Relaxed surfaces of LaNi2As2 (P4/nmm)

Miller indices refer to the conventional cell with roughly a = 4.2 Å, c = 9.4 Å. A slab's termination, or an adsorbate's site, needn't be the most stable one. Unless it was free, the lattice is the bulk crystal's, which may come from another functional.

A (001) slab (4 As, 2 La and 4 Ni atoms), relaxed in r2SCAN with the first 6 atoms held:
10
Lattice="4.2495 0 0 0 4.2495 0 0 0 23.7636" pbc="T T F"
La 1.062 1.062 6.878
As 3.187 3.187 7.667
Ni 3.187 1.062 8.897
Ni 1.062 3.187 8.897
As 1.062 1.062 10.102
La 3.187 3.187 11.223
Ni 1.062 1.062 12.498
As 3.187 1.062 13.69
As 1.062 3.187 13.69
Ni 3.187 3.187 14.534

A (001) slab (4 As, 2 La and 4 Ni atoms), relaxed in r2SCAN with the first 6 atoms held:
10
Lattice="4.2495 0 0 0 4.2495 0 0 0 23.7636" pbc="T T F"
Ni 3.187 3.187 6.711
As 3.187 1.062 7.56
As 1.062 3.187 7.56
Ni 1.062 1.062 8.736
La 3.187 3.187 10.04
As 1.062 1.062 11.161
Ni 3.187 1.062 12.411
Ni 1.062 3.187 12.411
As 3.187 3.187 13.626
La 1.062 1.062 14.411

A (001) slab with CO2H added as an adsorbate (8 As, 1 C, 1 H, 4 La, 8 Ni and 2 O atoms), relaxed in r2SCAN with the first 12 atoms held:
24
Lattice="4.2495 4.2495 0 -4.2495 4.2495 0 0 0 23.7636" pbc="T T F"
Ni -1.062 3.187 6.711
Ni 3.187 3.187 6.711
As -1.062 1.062 7.56
As -3.187 3.187 7.56
As 1.062 3.187 7.56
As -1.062 5.312 7.56
Ni 1.062 1.062 8.736
Ni 1.062 5.312 8.736
La -1.062 3.187 10.04
La 3.187 3.187 10.04
As 1.062 1.062 11.161
As 1.062 5.312 11.161
Ni 1.062 7.418 12.343
Ni 1.062 3.199 12.404
Ni -1.042 5.323 12.382
Ni 3.167 5.323 12.382
As -1.121 3.197 13.55
As -1.003 7.446 13.55
La 1.062 1.19 14.535
La 1.062 5.18 14.516
C 1.062 3.131 16.407
O 1.062 2.038 16.992
O 1.062 4.256 17.208
H 1.062 3.993 18.148

A (001) slab with CO2H added as an adsorbate (8 As, 1 C, 1 H, 4 La, 8 Ni and 2 O atoms), relaxed in r2SCAN with the first 12 atoms held:
24
Lattice="4.2495 4.2495 0 -4.2495 4.2495 0 0 0 23.7636" pbc="T T F"
Ni -1.062 3.187 6.711
Ni 3.187 3.187 6.711
As -1.062 1.062 7.56
As -3.187 3.187 7.56
As 1.062 3.187 7.56
As -1.062 5.312 7.56
Ni 1.062 1.062 8.736
Ni 1.062 5.312 8.736
La -1.062 3.187 10.04
La 3.187 3.187 10.04
As 1.062 1.062 11.161
As 1.062 5.312 11.161
Ni 1.06 3.187 12.344
Ni -1.085 1.095 12.383
Ni -1.041 5.338 12.383
Ni 1.067 7.409 12.398
As 3.125 3.213 13.55
As -1 3.213 13.557
La -3.188 5.213 14.521
La 1.062 5.45 14.516
O 1.055 7.143 16.383
C -3.203 4.005 16.955
O -3.216 3.898 18.305
H -3.22 4.797 18.651

A (001) slab with CO2H added as an adsorbate (8 As, 1 C, 1 H, 4 La, 8 Ni and 2 O atoms), relaxed in r2SCAN with the first 12 atoms held:
24
Lattice="4.2495 4.2495 0 -4.2495 4.2495 0 0 0 23.7636" pbc="T T F"
Ni -1.062 3.187 6.711
Ni 3.187 3.187 6.711
As -1.062 1.062 7.56
As -3.187 3.187 7.56
As 1.062 3.187 7.56
As -1.062 5.312 7.56
Ni 1.062 1.062 8.736
Ni 1.062 5.312 8.736
La -1.062 3.187 10.04
La 3.187 3.187 10.04
As 1.062 1.062 11.161
As 1.062 5.312 11.161
Ni 1.057 3.187 12.339
Ni -1.062 1.066 12.378
Ni -3.185 3.187 12.4
Ni -1.062 5.308 12.378
As -1.033 3.187 13.566
As 3.156 3.187 13.554
La -3.188 5.263 14.506
La 1.061 5.36 14.507
O -3.195 4.305 16.769
O 1.054 6.315 16.772
C 1.053 7.435 17.34
H 1.052 7.437 18.443

A (001) slab with CO2H added as an adsorbate (8 As, 1 C, 1 H, 4 La, 8 Ni and 2 O atoms), relaxed in r2SCAN with the first 12 atoms held:
24
Lattice="4.2495 4.2495 0 -4.2495 4.2495 0 0 0 23.7636" pbc="T T F"
Ni -1.062 3.187 6.711
Ni 3.187 3.187 6.711
As -1.062 1.062 7.56
As -3.187 3.187 7.56
As 1.062 3.187 7.56
As -1.062 5.312 7.56
Ni 1.062 1.062 8.736
Ni 1.062 5.312 8.736
La -1.062 3.187 10.04
La 3.187 3.187 10.04
As 1.062 1.062 11.161
As 1.062 5.312 11.161
Ni -3.09 3.222 12.339
Ni -1.099 5.219 12.341
Ni -1.046 1.1 12.412
Ni 1.028 3.17 12.412
As -0.985 7.362 13.42
As -1.092 3.219 13.636
La 1.159 5.217 14.482
La 0.974 1.153 14.577
O 1.589 3.211 16.338
O 3.159 4.796 16.34
C 2.695 3.685 16.713
H -0.951 7.336 17.422
